Relaxed crystal structures

In3GaP4 (P-43m), relaxed in HSE06:
{"group": "P-43m", "cell": {"a": 5.79}, "sites": [["In", "3c", 0, 0.5, 0.5], ["Ga", "1a", 0, 0, 0], ["P", "4e", 0.2396, 0.2396, 0.2396]]}

Na3AlP2 (Ibam), relaxed in HSE06:
{"group": "Ibam", "cell": {"a": 6.777, "b": 13.166, "c": 6.025}, "sites": [["Na", "4a", 0, 0, 0.25], ["Na", "8j", 0.1849, 0.3079, 0], ["Al", "4b", 0.5, 0, 0.25], ["P", "8j", 0.1968, 0.6009, 0]]}

Ga2AsP (R3m), relaxed in HSE06:
{"group": "R3m", "cell": {"a": 3.939, "c": 19.312}, "sites": [["Ga", "3a", 0, 0, 0], ["Ga", "3a", 0, 0, 0.4951], ["As", "3a", 0, 0, 0.6224], ["P", "3a", 0, 0, 0.1226]]}

InGaP2 (R3m), relaxed in HSE06:
{"group": "R3m", "cell": {"a": 4.016, "c": 19.758}, "sites": [["In", "3a", 0, 0, 0], ["Ga", "3a", 0, 0, 0.4996], ["P", "3a", 0, 0, 0.1291], ["P", "3a", 0, 0, 0.619]]}
